Relaxed structures: Pm-3m KMgH3(100) on F-43m ZnSe(100)

2 cells of KMgH3(100) on 2 of ZnSe(100), with [01-1] along [001]; the film is strained by +0.4% and +0.4% in the plane and −0.1% along its normal. The learned potential PET-MAD placed the film on the substrate, for up to three pairs of terminations. DFT then relaxed up to 6 Å on each side of the interface, with the rest of the substrate held and the rest of the film rigid, and the same atoms of each slab alone.

The interface (30 H, 10 K, 10 Mg, 14 Se and 14 Zn atoms), relaxed in r2SCAN+rVV10:
78
Lattice="3.9914 3.9914 0 -3.9914 3.9914 0 0 0 53.76" pbc="T T F"
Se -0.01 1.993 6.626
Zn 0 3.499 8.349
Zn -0.003 0.492 8.352
Se -1.997 3.993 9.669
Se 1.991 3.994 9.672
Zn -1.974 5.989 11.099
Zn 1.976 5.99 11.101
Se 0 1.996 12.506
Se 0 5.987 12.506
Zn 0 0 13.917
Zn 0 3.991 13.917
Se -1.996 3.991 15.328
Se 1.996 3.991 15.328
Zn -1.996 1.996 16.739
Zn 1.996 1.996 16.739
Se 0 1.996 18.151
Se 0 5.987 18.151
Zn 0 0 19.562
Zn 0 3.991 19.562
Se -2.005 3.975 20.975
Se 2.003 3.996 20.957
Zn -1.976 6.001 22.35
Zn 1.94 5.959 22.393
Se -0.001 2.079 23.75
Se -0.043 5.867 23.829
Zn -3.43 4.012 24.751
Zn 0.093 3.826 25.513
H 1.305 4.062 26.506
Se -2.069 3.716 26.605
K -0.768 6.406 27.362
H 3.309 4.297 29.226
H 1.37 2.333 29.267
Mg -2.624 4.29 29.288
Mg 1.317 4.33 29.402
H -0.629 4.367 29.354
H 1.259 6.284 29.387
K -0.652 2.306 31.244
H -2.667 4.325 31.274
H 1.358 4.29 31.32
K -0.662 6.311 31.293
H 1.339 2.313 33.274
Mg -2.652 4.309 33.274
H -0.656 4.309 33.274
Mg 1.339 4.309 33.274
H 3.335 4.309 33.274
H 1.339 6.304 33.274
K -0.657 2.313 35.259
H -2.652 4.309 35.259
H 1.339 4.309 35.259
K -0.657 6.304 35.259
H 1.339 2.313 37.244
Mg -2.652 4.309 37.244
H -0.656 4.309 37.244
Mg 1.339 4.309 37.244
H 3.335 4.309 37.244
H 1.339 6.304 37.244
K -0.657 2.313 39.23
H -2.652 4.309 39.23
H 1.339 4.309 39.23
K -0.657 6.304 39.23
H 1.339 2.313 41.215
Mg -2.652 4.309 41.215
H -0.656 4.309 41.215
Mg 1.339 4.309 41.215
H 3.335 4.309 41.215
H 1.339 6.304 41.215
H 1.336 4.309 43.119
K -0.656 2.311 43.205
H -2.655 4.308 43.24
K -0.66 6.302 43.248
Mg 1.339 4.306 44.979
H 1.288 2.373 45.189
H -0.594 4.257 45.193
H 3.267 4.361 45.192
H 1.391 6.238 45.189
Mg -2.653 4.304 45.335
K -0.656 2.311 47.144
H -2.66 4.299 47.211

The strained slab of Pm-3m KMgH3(100) alone (30 H, 10 K and 10 Mg atoms), relaxed in r2SCAN+rVV10:
50
Lattice="3.9914 3.9914 0 -3.9914 3.9914 0 0 0 33.6" pbc="T T F"
H 1.339 4.294 6.815
K -0.651 6.293 6.885
Mg 1.344 4.299 8.699
H 1.395 2.24 8.831
H 3.404 4.249 8.829
H -0.716 4.35 8.83
H 1.294 6.359 8.831
Mg -2.647 4.299 9.067
K -0.652 2.304 10.793
H 1.344 4.3 10.789
K -0.653 6.298 10.838
H -2.648 4.301 10.919
H 1.345 2.306 12.829
Mg -2.647 4.301 12.829
H -0.651 4.301 12.829
Mg 1.345 4.301 12.829
H 3.341 4.301 12.829
H 1.345 6.297 12.829
K -0.651 2.306 14.815
H -2.647 4.301 14.815
H 1.345 4.301 14.815
K -0.651 6.297 14.815
H 1.345 2.306 16.8
Mg -2.647 4.301 16.8
H -0.651 4.301 16.8
Mg 1.345 4.301 16.8
H 3.341 4.301 16.8
H 1.345 6.297 16.8
K -0.651 2.306 18.785
H -2.647 4.301 18.785
H 1.345 4.301 18.785
K -0.651 6.297 18.785
H 1.345 2.306 20.771
Mg -2.647 4.301 20.771
H -0.651 4.301 20.771
Mg 1.345 4.301 20.771
H 3.341 4.301 20.771
H 1.345 6.297 20.771
H 1.341 4.301 22.674
K -0.65 2.304 22.76
H -2.65 4.3 22.795
K -0.654 6.295 22.804
Mg 1.344 4.299 24.534
H 1.293 2.366 24.745
H -0.588 4.249 24.748
H 3.273 4.354 24.748
H 1.396 6.231 24.745
Mg -2.648 4.297 24.89
K -0.651 2.304 26.699
H -2.655 4.292 26.767

The interface (30 H, 10 K, 10 Mg, 14 Se and 14 Zn atoms), relaxed in r2SCAN+rVV10:
78
Lattice="3.9914 3.9914 0 -3.9914 3.9914 0 0 0 53.76" pbc="T T F"
Zn 1.99 2.002 7.144
Se -0.246 1.996 7.268
Se 0.238 5.988 7.263
Zn -0.005 3.993 8.731
Zn 3.988 3.991 8.73
Se -2 4.002 10.16
Se 1.991 3.98 10.159
Zn -1.996 1.996 11.571
Zn 1.996 1.996 11.571
Se 0 1.996 12.982
Se 0 5.987 12.982
Zn 0 0 14.393
Zn 0 3.991 14.393
Se -1.996 3.991 15.805
Se 1.996 3.991 15.805
Zn -1.996 1.996 17.216
Zn 1.996 1.996 17.216
Se 0 1.996 18.627
Se 0 5.987 18.627
Zn -0.001 0.004 20.037
Zn 0.002 3.984 20.025
Se -1.987 3.979 21.434
Se 1.986 3.979 21.439
Zn -1.969 5.973 22.842
Zn 1.955 5.979 22.837
Se -0.013 1.763 24.206
Se 0 6.117 24.36
Zn 0.032 3.905 25.106
K -2.195 5.557 26.745
H -0.076 3.763 26.773
H -0.124 1.561 28.71
H 1.882 3.541 28.737
H -2.193 3.628 28.714
Mg -0.149 3.608 28.699
H -0.201 5.625 28.775
Mg -0.16 7.574 28.896
H -0.159 3.58 30.709
K -2.155 5.584 30.726
K 1.845 5.587 30.683
H -0.153 7.591 30.784
H -0.156 1.593 32.718
H -2.151 3.588 32.718
Mg -0.156 3.588 32.718
H 1.84 3.588 32.718
H -0.156 5.584 32.718
Mg -0.156 7.58 32.718
H -0.156 3.588 34.704
K -2.151 5.584 34.704
K 1.84 5.584 34.704
H -0.156 7.58 34.704
H -0.156 1.593 36.689
H -2.151 3.588 36.689
Mg -0.156 3.588 36.689
H 1.84 3.588 36.689
H -0.156 5.584 36.689
Mg -0.156 7.58 36.689
H -0.156 3.588 38.674
K -2.151 5.584 38.674
K 1.84 5.584 38.674
H -0.156 7.58 38.674
H -0.156 1.593 40.66
H -2.151 3.588 40.66
Mg -0.156 3.588 40.66
H 1.84 3.588 40.66
H -0.156 5.584 40.66
Mg -0.156 7.58 40.66
H -0.159 3.588 42.564
K 1.841 5.582 42.649
K -2.154 5.582 42.693
H -0.159 7.579 42.684
Mg -0.156 3.586 44.423
H -0.207 1.653 44.634
H -2.089 3.536 44.638
H 1.772 3.64 44.637
H -0.104 5.518 44.634
Mg -0.157 7.575 44.779
K 1.841 5.582 46.588
H -0.164 7.57 46.656
